Relaxed structures from a DFT study of these cases:
- a 2-atom Sb cluster on graphene
- a single Sb adatom on graphene
- a 3-atom Sb cluster on graphene
- a 4-atom Sb cluster on graphene
- a 5-atom Sb cluster on graphene
- a 6-atom Sb cluster on graphene

They can include metastable forms and reference structures, such as a clean host or a free molecule. Learned potentials proposed many of the starting structures, and made any amorphous part.

A slab (C50Sb4), relaxed in r2SCAN+rVV10:
54
Lattice="12.2745 0 0 6.1372 10.63 0 0 0 18.5" pbc="T T F"
C 0 0 2.003
C 2.455 0 1.987
C 4.91 0 2.002
C 7.365 0 2.016
C 9.82 0 2.018
C 1.227 0.709 2.003
C 3.682 0.709 2
C 6.137 0.709 2.012
C 8.592 0.709 2.022
C 11.047 0.708 2.018
C 1.228 2.126 2.016
C 3.682 2.126 2.006
C 6.137 2.126 2.01
C 8.592 2.126 2.021
C 11.047 2.126 2.025
C 2.455 2.835 2.012
C 4.91 2.835 2.004
C 7.365 2.835 2.011
C 9.82 2.835 2.023
C 12.274 2.834 2.024
C 2.455 4.252 2.011
C 4.91 4.252 1.993
C 7.365 4.252 1.994
C 9.819 4.252 2.012
C 12.274 4.252 2.022
C 3.683 4.961 1.996
C 6.137 4.96 1.979
C 8.592 4.961 1.993
C 11.047 4.961 2.015
C 13.502 4.961 2.016
C 3.682 6.378 1.989
C 6.138 6.378 1.962
C 8.592 6.378 1.972
C 11.047 6.378 2.003
C 13.502 6.378 2.012
C 4.909 7.087 1.97
C 7.365 7.087 1.956
C 9.819 7.087 1.979
C 12.274 7.087 2.008
C 14.729 7.087 2.004
C 4.91 8.504 1.982
C 7.364 8.504 1.959
C 9.82 8.504 1.972
C 12.274 8.504 2.005
C 14.729 8.504 2.008
C 6.137 9.212 1.98
C 8.592 9.213 1.965
C 11.047 9.213 1.993
C 13.502 9.213 2.012
C 15.957 9.213 2.004
Sb 5.796 6.424 5.485
Sb 8.742 8.893 5.504
Sb 8.51 6.175 5.991
Sb 6.06 9.093 6.176

A slab (C50Sb4), relaxed in r2SCAN+rVV10:
54
Lattice="12.2745 0 0 6.1372 10.63 0 0 0 18.5" pbc="T T F"
C 0 0 2.007
C 2.455 0 2.012
C 4.91 0 1.989
C 7.364 -0.001 1.963
C 9.819 0 1.979
C 1.227 0.709 2.014
C 3.683 0.709 2.007
C 6.137 0.708 1.981
C 8.592 0.709 1.975
C 11.047 0.709 2
C 1.227 2.126 2.015
C 3.682 2.126 2.012
C 6.137 2.125 2.001
C 8.592 2.126 1.997
C 11.047 2.126 2.008
C 2.455 2.835 2.016
C 4.91 2.834 2.012
C 7.365 2.835 2.006
C 9.819 2.835 2.008
C 12.274 2.835 2.014
C 2.455 4.252 2.01
C 4.91 4.252 2.016
C 7.365 4.252 2.017
C 9.82 4.252 2.015
C 12.274 4.252 2.01
C 3.682 4.96 2.009
C 6.137 4.96 2.018
C 8.593 4.961 2.018
C 11.047 4.961 2.01
C 13.502 4.961 2.003
C 3.682 6.378 1.996
C 6.137 6.378 2.016
C 8.592 6.378 2.018
C 11.047 6.379 2
C 13.502 6.378 1.984
C 4.91 7.087 2.003
C 7.365 7.087 2.018
C 9.82 7.087 2.008
C 12.275 7.087 1.98
C 14.73 7.086 1.975
C 4.91 8.504 1.994
C 7.364 8.504 2.015
C 9.819 8.504 2.002
C 12.274 8.504 1.966
C 14.729 8.504 1.959
C 6.137 9.213 2.007
C 8.592 9.213 2.012
C 11.047 9.213 1.983
C 13.502 9.213 1.953
C 15.957 9.213 1.972
Sb 15.025 8.4 5.542
Sb 7.479 0.216 5.594
Sb 12.203 8.404 5.614
Sb 13.675 9.201 7.892

A slab (C50Sb4), relaxed in r2SCAN+rVV10:
54
Lattice="12.2745 0 0 6.1372 10.63 0 0 0 18.5" pbc="T T F"
C 0 0 2.016
C 2.455 0 2.014
C 4.91 0 1.998
C 7.365 0 1.983
C 9.819 0 2
C 1.227 0.709 2.018
C 3.682 0.709 2.011
C 6.137 0.708 1.998
C 8.592 0.708 1.998
C 11.047 0.709 2.013
C 1.228 2.126 2.016
C 3.682 2.126 2.015
C 6.137 2.126 2.011
C 8.592 2.126 2.012
C 11.047 2.126 2.016
C 2.455 2.835 2.013
C 4.91 2.835 2.014
C 7.365 2.834 2.014
C 9.819 2.835 2.015
C 12.274 2.835 2.013
C 2.455 4.252 2
C 4.91 4.252 2.012
C 7.365 4.252 2.016
C 9.82 4.252 2.012
C 12.275 4.252 2
C 3.682 4.961 1.999
C 6.137 4.961 2.014
C 8.592 4.961 2.014
C 11.047 4.961 1.999
C 13.502 4.961 1.985
C 3.682 6.378 1.984
C 6.137 6.378 2.011
C 8.592 6.378 2.011
C 11.047 6.378 1.983
C 13.502 6.378 1.961
C 4.91 7.087 1.999
C 7.365 7.087 2.014
C 9.82 7.086 1.996
C 12.274 7.087 1.96
C 14.729 7.087 1.961
C 4.91 8.504 2
C 7.365 8.504 2.014
C 9.82 8.504 1.996
C 12.275 8.504 1.959
C 14.73 8.504 1.961
C 6.137 9.213 2.012
C 8.592 9.213 2.011
C 11.047 9.213 1.982
C 13.502 9.213 1.96
C 15.956 9.212 1.985
Sb 14.374 6.475 5.681
Sb 11.822 7.675 5.664
Sb 14.137 9.286 5.666
Sb 13.434 7.823 7.979

A slab (C50Sb4), relaxed in PBEsol:
54
Lattice="12.294 0 0 6.147 10.6469 0 0 0 18.5294" pbc="T T F"
C 0 0 2.002
C 2.459 0 2.001
C 4.918 0 2.004
C 7.376 0 2.007
C 9.835 0 2.006
C 1.229 0.71 2.004
C 3.688 0.71 2.003
C 6.147 0.71 2.007
C 8.606 0.71 2.008
C 11.065 0.71 2.005
C 1.229 2.129 2.008
C 3.688 2.129 2.005
C 6.147 2.13 2.006
C 8.606 2.129 2.009
C 11.065 2.13 2.009
C 2.459 2.839 2.007
C 4.918 2.839 2.004
C 7.377 2.839 2.007
C 9.835 2.839 2.01
C 12.294 2.839 2.01
C 2.459 4.259 2.006
C 4.918 4.259 2
C 7.377 4.259 2.001
C 9.835 4.259 2.008
C 12.294 4.259 2.009
C 3.688 4.969 2.001
C 6.147 4.968 1.997
C 8.606 4.969 2.002
C 11.065 4.968 2.008
C 13.524 4.969 2.008
C 3.688 6.389 2
C 6.147 6.388 1.995
C 8.606 6.389 1.996
C 11.064 6.388 2.005
C 13.523 6.388 2.007
C 4.917 7.098 1.995
C 7.377 7.098 1.993
C 9.835 7.098 1.998
C 12.294 7.098 2.006
C 14.753 7.098 2.003
C 4.917 8.518 1.997
C 7.376 8.517 1.994
C 9.835 8.517 1.997
C 12.294 8.518 2.005
C 14.753 8.518 2.005
C 6.147 9.227 1.996
C 8.605 9.227 1.997
C 11.065 9.227 2.002
C 13.523 9.227 2.006
C 15.982 9.227 2.003
Sb 6.012 6.469 5.628
Sb 8.862 8.984 5.635
Sb 8.701 6.297 6.241
Sb 6.22 9.101 6.428

A slab (C50Sb4), relaxed in rev-vdW-DF2:
54
Lattice="12.3195 0 0 6.1598 10.669 0 0 0 18.5679" pbc="T T F"
C 0 0 2.008
C 2.464 0 1.994
C 4.928 0 2.009
C 7.392 0 2.024
C 9.856 0 2.023
C 1.232 0.711 2.009
C 3.696 0.711 2.006
C 6.16 0.711 2.019
C 8.624 0.711 2.029
C 11.088 0.711 2.023
C 1.232 2.134 2.022
C 3.696 2.134 2.014
C 6.16 2.134 2.018
C 8.624 2.134 2.028
C 11.088 2.134 2.031
C 2.464 2.845 2.019
C 4.928 2.845 2.012
C 7.392 2.845 2.019
C 9.856 2.845 2.029
C 12.319 2.845 2.03
C 2.464 4.268 2.018
C 4.928 4.268 2.002
C 7.392 4.268 2.003
C 9.855 4.268 2.019
C 12.319 4.268 2.028
C 3.696 4.979 2.005
C 6.16 4.979 1.988
C 8.624 4.979 2.002
C 11.087 4.979 2.021
C 13.551 4.979 2.023
C 3.696 6.402 1.997
C 6.16 6.402 1.972
C 8.624 6.402 1.982
C 11.087 6.402 2.009
C 13.551 6.402 2.018
C 4.927 7.113 1.978
C 7.392 7.113 1.966
C 9.856 7.113 1.987
C 12.319 7.113 2.015
C 14.783 7.113 2.011
C 4.928 8.535 1.988
C 7.391 8.535 1.968
C 9.856 8.535 1.98
C 12.319 8.535 2.012
C 14.783 8.535 2.015
C 6.16 9.246 1.986
C 8.623 9.247 1.975
C 11.088 9.246 2
C 13.552 9.247 2.02
C 16.016 9.246 2.01
Sb 5.853 6.467 5.487
Sb 8.799 8.954 5.51
Sb 8.573 6.228 6.04
Sb 6.106 9.146 6.202

A slab (C50Sb4), relaxed in PBEsol:
54
Lattice="12.294 0 0 6.147 10.6469 0 0 0 18.5294" pbc="T T F"
C 0.001 -0.001 2.008
C 2.459 0 2.012
C 4.918 0.001 1.994
C 7.377 0 1.977
C 9.836 0 1.986
C 1.23 0.71 2.014
C 3.688 0.71 2.007
C 6.147 0.71 1.989
C 8.607 0.71 1.985
C 11.065 0.71 2.001
C 1.23 2.129 2.014
C 3.688 2.129 2.012
C 6.146 2.13 2.004
C 8.606 2.129 2.001
C 11.065 2.129 2.008
C 2.459 2.84 2.014
C 4.917 2.84 2.012
C 7.376 2.839 2.008
C 9.836 2.839 2.009
C 12.295 2.839 2.013
C 2.459 4.259 2.01
C 4.918 4.259 2.015
C 7.376 4.258 2.017
C 9.834 4.258 2.014
C 12.294 4.259 2.01
C 3.688 4.969 2.01
C 6.147 4.969 2.017
C 8.605 4.968 2.017
C 11.064 4.968 2.01
C 13.523 4.968 2.004
C 3.687 6.389 2
C 6.147 6.389 2.016
C 8.606 6.388 2.017
C 11.064 6.387 2.004
C 13.523 6.388 1.99
C 4.917 7.098 2.005
C 7.377 7.098 2.017
C 9.835 7.098 2.01
C 12.293 7.097 1.988
C 14.752 7.098 1.985
C 4.917 8.518 1.999
C 7.377 8.518 2.014
C 9.836 8.518 2.005
C 12.294 8.517 1.979
C 14.752 8.518 1.974
C 6.147 9.227 2.008
C 8.607 9.227 2.012
C 11.065 9.228 1.991
C 13.523 9.228 1.969
C 15.982 9.228 1.983
Sb 15.031 8.413 5.708
Sb 7.476 0.21 5.756
Sb 12.211 8.416 5.776
Sb 13.678 9.215 8.055

A slab (C50Sb4), relaxed in rev-vdW-DF2:
54
Lattice="12.3195 0 0 6.1598 10.669 0 0 0 18.5679" pbc="T T F"
C 0 0 2.016
C 2.464 0 2.021
C 4.928 0 1.994
C 7.392 0 1.967
C 9.855 0 1.983
C 1.232 0.711 2.023
C 3.696 0.711 2.014
C 6.159 0.711 1.985
C 8.624 0.711 1.98
C 11.087 0.711 2.006
C 1.232 2.134 2.024
C 3.696 2.134 2.02
C 6.16 2.134 2.006
C 8.623 2.133 2.004
C 11.087 2.134 2.016
C 2.464 2.845 2.024
C 4.928 2.845 2.019
C 7.392 2.845 2.013
C 9.855 2.845 2.017
C 12.319 2.845 2.022
C 2.464 4.268 2.018
C 4.928 4.268 2.023
C 7.392 4.268 2.026
C 9.856 4.268 2.024
C 12.32 4.268 2.019
C 3.696 4.979 2.016
C 6.16 4.979 2.026
C 8.624 4.979 2.027
C 11.088 4.979 2.019
C 13.551 4.979 2.01
C 3.696 6.401 2.002
C 6.16 6.401 2.024
C 8.624 6.402 2.028
C 11.088 6.402 2.009
C 13.552 6.402 1.989
C 4.928 7.113 2.01
C 7.391 7.113 2.027
C 9.856 7.113 2.018
C 12.32 7.113 1.986
C 14.783 7.113 1.98
C 4.928 8.536 2
C 7.392 8.535 2.024
C 9.856 8.536 2.012
C 12.32 8.536 1.971
C 14.783 8.536 1.963
C 6.16 9.247 2.015
C 8.624 9.247 2.021
C 11.088 9.247 1.989
C 13.552 9.246 1.956
C 16.016 9.247 1.977
Sb 7.476 0.188 5.688
Sb 12.203 8.4 5.7
Sb 15.046 8.388 5.656
Sb 13.666 9.205 8.006

A slab (C50Sb5, net moment 1 μB), relaxed in r2SCAN+rVV10:
55
Lattice="12.2745 0 0 6.1372 10.63 0 0 0 18.5" pbc="T T F"
C -0.001 -0.001 1.984
C 2.454 0 1.993
C 4.909 0 2.012
C 7.364 -0.001 2.016
C 9.819 -0.001 1.999
C 1.228 0.709 1.972
C 3.683 0.71 1.992
C 6.138 0.709 2.01
C 8.593 0.709 2.005
C 11.048 0.709 1.978
C 1.227 2.126 1.956
C 3.682 2.126 1.972
C 6.136 2.126 1.998
C 8.591 2.126 2
C 11.046 2.126 1.967
C 2.455 2.835 1.959
C 4.911 2.835 1.98
C 7.366 2.835 2.003
C 9.82 2.835 1.988
C 12.276 2.836 1.958
C 2.454 4.252 1.97
C 4.909 4.252 1.983
C 7.364 4.252 2.006
C 9.819 4.251 2.002
C 12.274 4.251 1.979
C 3.683 4.961 1.983
C 6.138 4.961 2.001
C 8.593 4.961 2.013
C 11.048 4.961 2.002
C 13.503 4.961 1.986
C 3.681 6.377 2.003
C 6.136 6.377 2.011
C 8.591 6.377 2.021
C 11.046 6.377 2.02
C 13.501 6.377 2.01
C 4.911 7.087 2.011
C 7.366 7.087 2.02
C 9.82 7.087 2.026
C 12.276 7.087 2.022
C 14.73 7.087 2.013
C 4.909 8.503 2.011
C 7.364 8.504 2.015
C 9.818 8.504 2.025
C 12.273 8.504 2.027
C 14.729 8.503 2.019
C 6.138 9.213 2.006
C 8.593 9.213 2.014
C 11.048 9.213 2.025
C 13.503 9.213 2.023
C 15.958 9.213 2.011
Sb 11.838 1.948 5.502
Sb 3.454 3.293 5.545
Sb 2.146 0.825 5.999
Sb 13.201 4.351 6.243
Sb 12.936 2.15 8.072

A slab (C50Sb5, net moment 1 μB), relaxed in r2SCAN+rVV10:
55
Lattice="12.2745 0 0 6.1372 10.63 0 0 0 18.5" pbc="T T F"
C 0 0 2.015
C 2.455 0 2.019
C 4.91 0 2.018
C 7.365 0 2.014
C 9.819 0 2.013
C 1.227 0.709 2.02
C 3.682 0.709 2.02
C 6.137 0.709 2.01
C 8.592 0.709 2.005
C 11.047 0.709 2.012
C 1.227 2.126 2.021
C 3.682 2.126 2.016
C 6.136 2.126 1.992
C 8.593 2.126 1.984
C 11.047 2.126 2.003
C 2.455 2.835 2.019
C 4.91 2.834 1.996
C 7.364 2.835 1.974
C 9.82 2.834 1.982
C 12.274 2.835 2.011
C 2.455 4.252 2.015
C 4.91 4.252 1.984
C 7.364 4.253 1.954
C 9.819 4.253 1.973
C 12.275 4.252 2.006
C 3.682 4.961 2.001
C 6.137 4.96 1.958
C 8.592 4.961 1.954
C 11.048 4.961 1.988
C 13.502 4.961 2.015
C 3.683 6.378 2.003
C 6.137 6.378 1.963
C 8.592 6.378 1.96
C 11.047 6.378 1.994
C 13.502 6.378 2.018
C 4.91 7.087 1.99
C 7.365 7.086 1.965
C 9.82 7.086 1.985
C 12.275 7.087 2.014
C 14.73 7.087 2.018
C 4.91 8.504 2.003
C 7.365 8.504 1.991
C 9.819 8.504 2.002
C 12.274 8.504 2.02
C 14.729 8.504 2.02
C 6.137 9.213 2.003
C 8.592 9.213 2.005
C 11.047 9.213 2.017
C 13.502 9.213 2.023
C 15.957 9.213 2.015
Sb 7.473 2.754 5.585
Sb 9.929 4.101 5.595
Sb 6.714 7.019 5.606
Sb 5.515 4.57 5.742
Sb 9.446 6.713 5.72

A slab (C50Sb5, net moment 1 μB), relaxed in r2SCAN+rVV10:
55
Lattice="12.2745 0 0 6.1372 10.63 0 0 0 18.5" pbc="T T F"
C 0 0 2.007
C 2.455 0 1.999
C 4.91 0 2.006
C 7.365 0 2.018
C 9.82 0 2.018
C 1.227 0.708 2.01
C 3.682 0.708 2.006
C 6.137 0.709 2.015
C 8.592 0.709 2.023
C 11.047 0.708 2.019
C 1.227 2.126 2.017
C 3.682 2.126 2.008
C 6.137 2.126 2.012
C 8.592 2.126 2.023
C 11.047 2.126 2.025
C 2.455 2.835 2.01
C 4.91 2.834 2.003
C 7.365 2.835 2.013
C 9.819 2.835 2.023
C 12.274 2.835 2.021
C 2.455 4.252 2.002
C 4.91 4.252 1.985
C 7.365 4.252 1.996
C 9.819 4.252 2.013
C 12.274 4.252 2.016
C 3.682 4.961 1.984
C 6.137 4.961 1.977
C 8.592 4.961 1.996
C 11.047 4.961 2.01
C 13.502 4.961 2.007
C 3.682 6.378 1.977
C 6.138 6.378 1.963
C 8.592 6.378 1.977
C 11.047 6.378 1.997
C 13.502 6.378 2.003
C 4.91 7.087 1.965
C 7.365 7.087 1.966
C 9.82 7.087 1.98
C 12.274 7.087 2.002
C 14.729 7.087 1.994
C 4.91 8.504 1.981
C 7.365 8.504 1.973
C 9.82 8.504 1.979
C 12.274 8.504 2.003
C 14.729 8.504 2.003
C 6.137 9.212 1.986
C 8.593 9.213 1.98
C 11.047 9.213 1.996
C 13.502 9.213 2.011
C 15.957 9.213 2.002
Sb 5.051 5.931 5.466
Sb 8.675 7.851 5.563
Sb 5.963 8.615 5.877
Sb 7.688 5.338 6.418
Sb 5.78 6.739 8.049

A slab (C50Sb5, net moment 1 μB), relaxed in r2SCAN+rVV10:
55
Lattice="12.2745 0 0 6.1372 10.63 0 0 0 18.5" pbc="T T F"
C 0 0 2.026
C 2.455 0 2.015
C 4.91 0 2.003
C 7.365 -0.001 2.008
C 9.819 0 2.022
C 1.227 0.709 2.021
C 3.683 0.709 2.006
C 6.137 0.708 1.997
C 8.592 0.709 2.009
C 11.047 0.709 2.023
C 1.227 2.126 2.017
C 3.682 2.126 1.999
C 6.138 2.126 1.978
C 8.592 2.126 1.991
C 11.047 2.126 2.013
C 2.455 2.835 2.007
C 4.91 2.834 1.98
C 7.365 2.835 1.971
C 9.819 2.835 1.995
C 12.274 2.835 2.012
C 2.455 4.252 2.005
C 4.91 4.252 1.979
C 7.365 4.252 1.963
C 9.82 4.252 1.978
C 12.274 4.252 2
C 3.682 4.961 1.998
C 6.137 4.961 1.97
C 8.592 4.961 1.967
C 11.047 4.961 1.983
C 13.502 4.961 2.005
C 3.683 6.378 2.008
C 6.137 6.378 1.989
C 8.592 6.378 1.974
C 11.047 6.378 1.979
C 13.502 6.378 2.005
C 4.91 7.087 2.008
C 7.365 7.086 1.99
C 9.82 7.087 1.979
C 12.274 7.086 1.996
C 14.729 7.087 2.013
C 4.91 8.504 2.021
C 7.365 8.504 2.01
C 9.819 8.504 1.996
C 12.274 8.504 2.004
C 14.729 8.504 2.018
C 6.137 9.213 2.022
C 8.592 9.213 2.009
C 11.047 9.212 2.002
C 13.502 9.212 2.013
C 15.957 9.213 2.024
Sb 6.307 3.545 5.455
Sb 9.756 5.779 5.545
Sb 7.003 6.267 6.013
Sb 9.031 3.13 6.24
Sb 7.093 4.241 8.053

A slab (C50Sb5, net moment 0.9 μB), relaxed in PBEsol:
55
Lattice="12.294 0 0 6.147 10.6469 0 0 0 18.5294" pbc="T T F"
C -0.001 0 2.004
C 2.459 0 2.008
C 4.918 0 2.01
C 7.376 0 2.007
C 9.834 0.001 2.004
C 1.229 0.709 2.007
C 3.688 0.71 2.009
C 6.147 0.71 2.007
C 8.605 0.711 2.003
C 11.064 0.71 2.003
C 1.228 2.128 2.008
C 3.688 2.129 2.009
C 6.146 2.13 2.003
C 8.606 2.13 1.998
C 11.064 2.13 2.002
C 2.458 2.838 2.009
C 4.917 2.839 2.005
C 7.376 2.84 1.999
C 9.835 2.84 1.997
C 12.293 2.839 2.006
C 2.458 4.258 2.008
C 4.917 4.258 2.002
C 7.377 4.26 1.99
C 9.836 4.26 1.999
C 12.294 4.259 2.006
C 3.687 4.968 2.005
C 6.146 4.968 1.99
C 8.606 4.969 1.99
C 11.066 4.97 2.002
C 13.523 4.969 2.008
C 3.689 6.388 2.003
C 6.147 6.387 1.99
C 8.606 6.388 1.992
C 11.065 6.389 2.005
C 13.525 6.388 2.008
C 4.918 7.099 1.998
C 7.376 7.097 1.992
C 9.835 7.097 2.004
C 12.295 7.098 2.009
C 14.754 7.098 2.007
C 4.918 8.518 2.001
C 7.377 8.517 1.999
C 9.835 8.517 2.007
C 12.294 8.517 2.01
C 14.753 8.518 2.007
C 6.148 9.227 2.001
C 8.606 9.227 2.004
C 11.065 9.227 2.01
C 13.523 9.227 2.009
C 15.982 9.228 2.004
Sb 6.747 6.976 5.742
Sb 7.478 2.822 5.751
Sb 9.901 4.138 5.775
Sb 5.495 4.585 6.026
Sb 9.453 6.753 5.984

A slab (C50Sb5, net moment 0.9 μB), relaxed in rev-vdW-DF2:
55
Lattice="12.3195 0 0 6.1598 10.669 0 0 0 18.5679" pbc="T T F"
C 0 0 2.022
C 2.464 0 2.028
C 4.928 0 2.027
C 7.392 0 2.021
C 9.856 0 2.02
C 1.232 0.712 2.029
C 3.696 0.711 2.029
C 6.16 0.711 2.017
C 8.624 0.711 2.011
C 11.088 0.711 2.019
C 1.232 2.134 2.03
C 3.696 2.134 2.024
C 6.159 2.134 1.998
C 8.624 2.134 1.988
C 11.088 2.134 2.009
C 2.464 2.845 2.029
C 4.928 2.845 2.003
C 7.392 2.846 1.98
C 9.856 2.844 1.987
C 12.319 2.845 2.018
C 2.464 4.268 2.023
C 4.929 4.268 1.992
C 7.391 4.268 1.959
C 9.855 4.268 1.978
C 12.319 4.268 2.013
C 3.696 4.979 2.009
C 6.16 4.979 1.964
C 8.623 4.979 1.959
C 11.088 4.979 1.994
C 13.551 4.979 2.024
C 3.696 6.401 2.011
C 6.16 6.401 1.969
C 8.624 6.401 1.965
C 11.087 6.401 2.001
C 13.551 6.401 2.027
C 4.928 7.112 1.996
C 7.392 7.113 1.971
C 9.855 7.112 1.993
C 12.319 7.113 2.022
C 14.783 7.112 2.026
C 4.928 8.535 2.01
C 7.392 8.535 1.997
C 9.855 8.535 2.011
C 12.319 8.535 2.029
C 14.783 8.535 2.029
C 6.16 9.246 2.009
C 8.624 9.246 2.012
C 11.087 9.246 2.025
C 13.551 9.247 2.031
C 16.015 9.246 2.023
Sb 7.499 2.768 5.649
Sb 9.965 4.117 5.661
Sb 6.733 7.05 5.655
Sb 5.52 4.589 5.817
Sb 9.482 6.752 5.795

A slab (C50Sb5, net moment 1 μB), relaxed in PBEsol:
55
Lattice="12.294 0 0 6.147 10.6469 0 0 0 18.5294" pbc="T T F"
C 0 0 2.02
C 4.917 0 2.004
C 7.377 0.001 2.007
C 9.835 0 2.017
C 1.23 0.71 2.017
C 3.687 0.709 2.006
C 6.147 0.71 2.001
C 8.606 0.71 2.009
C 11.065 0.71 2.018
C 1.229 2.129 2.014
C 3.688 2.129 2.003
C 6.146 2.13 1.992
C 8.606 2.13 1.998
C 11.065 2.129 2.011
C 2.459 2.839 2.007
C 4.916 2.839 1.993
C 7.376 2.839 1.987
C 9.835 2.839 1.999
C 12.294 2.84 2.01
C 2.458 4.259 2.005
C 4.918 4.259 1.992
C 7.377 4.259 1.982
C 9.835 4.259 1.99
C 12.294 4.259 2.002
C 3.688 4.968 2.002
C 6.147 4.969 1.986
C 8.606 4.969 1.984
C 11.064 4.969 1.993
C 13.523 4.969 2.004
C 3.688 6.388 2.008
C 6.147 6.389 1.997
C 8.606 6.388 1.989
C 11.066 6.388 1.99
C 13.523 6.388 2.004
C 4.917 7.097 2.008
C 7.377 7.098 1.998
C 9.836 7.098 1.991
C 12.294 7.099 1.999
C 14.753 7.098 2.011
C 4.917 8.517 2.017
C 7.376 8.517 2.009
C 9.836 8.518 1.999
C 12.295 8.518 2.003
C 14.753 8.518 2.014
C 6.146 9.227 2.017
C 8.606 9.226 2.008
C 11.065 9.227 2.003
C 13.524 9.228 2.01
C 15.982 9.227 2.019
C 8.605 10.646 2.013
Sb 6.331 3.573 5.612
Sb 9.755 5.786 5.709
Sb 7.019 6.287 6.21
Sb 9.04 3.153 6.442
Sb 7.081 4.247 8.228

A slab (C50Sb5, net moment 1 μB), relaxed in rev-vdW-DF2:
55
Lattice="12.3195 0 0 6.1598 10.669 0 0 0 18.5679" pbc="T T F"
C 0 0 2.034
C 4.927 0 2.011
C 7.392 0.001 2.016
C 9.856 0 2.03
C 1.232 0.711 2.03
C 3.695 0.711 2.014
C 6.16 0.711 2.004
C 8.624 0.712 2.017
C 11.088 0.711 2.031
C 1.232 2.134 2.025
C 3.695 2.133 2.007
C 6.159 2.134 1.986
C 8.623 2.134 1.998
C 11.088 2.134 2.02
C 2.464 2.845 2.016
C 4.927 2.845 1.988
C 7.392 2.845 1.977
C 9.856 2.845 2.001
C 12.32 2.846 2.02
C 2.463 4.268 2.013
C 4.928 4.268 1.986
C 7.392 4.268 1.968
C 9.855 4.267 1.983
C 12.319 4.268 2.007
C 3.696 4.978 2.005
C 6.16 4.979 1.976
C 8.624 4.979 1.971
C 11.087 4.979 1.989
C 13.551 4.979 2.013
C 3.695 6.401 2.016
C 6.16 6.402 1.994
C 8.624 6.401 1.979
C 11.088 6.402 1.986
C 13.551 6.402 2.013
C 4.927 7.112 2.015
C 7.392 7.112 1.996
C 9.856 7.113 1.985
C 12.319 7.113 2.003
C 14.783 7.113 2.022
C 4.927 8.534 2.029
C 7.391 8.535 2.016
C 9.856 8.535 2.003
C 12.32 8.536 2.012
C 14.783 8.535 2.027
C 6.159 9.246 2.029
C 8.624 9.245 2.016
C 11.088 9.247 2.01
C 13.552 9.248 2.021
C 16.015 9.247 2.032
C 8.623 10.668 2.023
Sb 6.322 3.568 5.466
Sb 9.793 5.812 5.57
Sb 7.023 6.309 6.036
Sb 9.065 3.144 6.26
Sb 7.111 4.261 8.085

A slab (C50Sb6), relaxed in r2SCAN+rVV10:
56
Lattice="12.2745 0 0 6.1372 10.63 0 0 0 18.5" pbc="T T F"
C 0 0 1.97
C 7.363 0.001 2.001
C 9.819 0.002 1.992
C 1.229 0.709 1.966
C 3.681 0.708 1.974
C 6.136 0.708 2
C 8.592 0.711 2.003
C 11.049 0.71 1.989
C 1.227 2.125 1.99
C 3.682 2.125 1.993
C 6.136 2.125 2.013
C 8.591 2.127 2.016
C 11.047 2.126 2.006
C 2.456 2.835 2
C 4.91 2.835 2.012
C 7.364 2.835 2.022
C 9.82 2.835 2.019
C 12.275 2.836 2.006
C 2.455 4.251 2.018
C 4.91 4.251 2.022
C 7.365 4.252 2.025
C 9.82 4.251 2.023
C 12.274 4.252 2.019
C 3.684 4.961 2.022
C 6.139 4.961 2.022
C 8.594 4.961 2.02
C 11.048 4.961 2.02
C 13.504 4.961 2.021
C 3.682 6.378 2.017
C 6.137 6.378 2.008
C 8.592 6.378 2.001
C 11.047 6.378 2.009
C 13.502 6.377 2.018
C 4.911 7.087 2.005
C 7.366 7.087 1.993
C 9.821 7.086 1.991
C 12.276 7.087 2.009
C 14.73 7.088 2.012
C 4.91 8.503 1.987
C 7.362 8.504 1.968
C 9.818 8.504 1.973
C 12.274 8.504 1.997
C 14.728 8.504 1.999
C 6.137 9.214 1.97
C 8.591 9.211 1.958
C 11.048 9.213 1.978
C 13.503 9.214 1.999
C 15.959 9.214 1.991
C 8.59 10.627 1.957
C 11.044 10.628 1.979
Sb 15.655 9.572 5.441
Sb 3.694 0.665 5.637
Sb 9.969 8.553 5.629
Sb 1.159 1.496 5.724
Sb 7.531 7.471 5.728
Sb 6.015 9.728 6.03

A slab (C50Sb6), relaxed in r2SCAN+rVV10:
56
Lattice="12.2745 0 0 6.1372 10.63 0 0 0 18.5" pbc="T T F"
C 0 0 2.026
C 2.455 0 2.019
C 4.91 0 2.012
C 7.365 0 2.008
C 9.819 0 2.019
C 1.227 0.709 2.019
C 3.683 0.709 2.007
C 6.138 0.709 2.004
C 8.592 0.709 2.012
C 11.047 0.708 2.024
C 1.227 2.126 2.005
C 3.682 2.126 1.984
C 6.138 2.127 1.987
C 8.592 2.126 2.004
C 11.047 2.126 2.019
C 2.454 2.835 1.981
C 4.91 2.834 1.973
C 7.365 2.834 1.983
C 9.82 2.835 2.01
C 12.274 2.835 2.009
C 4.91 4.252 1.966
C 7.366 4.251 1.978
C 9.82 4.252 2.002
C 12.274 4.252 1.997
C 14.728 4.253 1.966
C 3.682 4.961 1.962
C 6.137 4.96 1.977
C 8.593 4.961 1.991
C 11.047 4.961 2.004
C 13.501 4.961 1.976
C 3.682 6.378 1.974
C 6.137 6.378 1.995
C 8.592 6.378 2.005
C 11.047 6.378 2.006
C 13.501 6.378 1.973
C 4.91 7.086 1.995
C 7.365 7.087 2.01
C 9.82 7.087 2.014
C 12.274 7.086 1.996
C 14.728 7.087 1.974
C 4.909 8.504 2.013
C 7.365 8.504 2.023
C 9.82 8.504 2.021
C 12.274 8.504 2.006
C 14.729 8.505 1.991
C 6.137 9.212 2.025
C 8.592 9.213 2.025
C 11.047 9.213 2.017
C 13.502 9.213 2.002
C 15.956 9.212 2.009
Sb 3.766 3.75 5.383
Sb 7.4 4.782 5.553
Sb 14.641 7.26 5.56
Sb 6.302 2.446 6.18
Sb 13.46 4.963 6.185
Sb 4.844 5.94 6.482
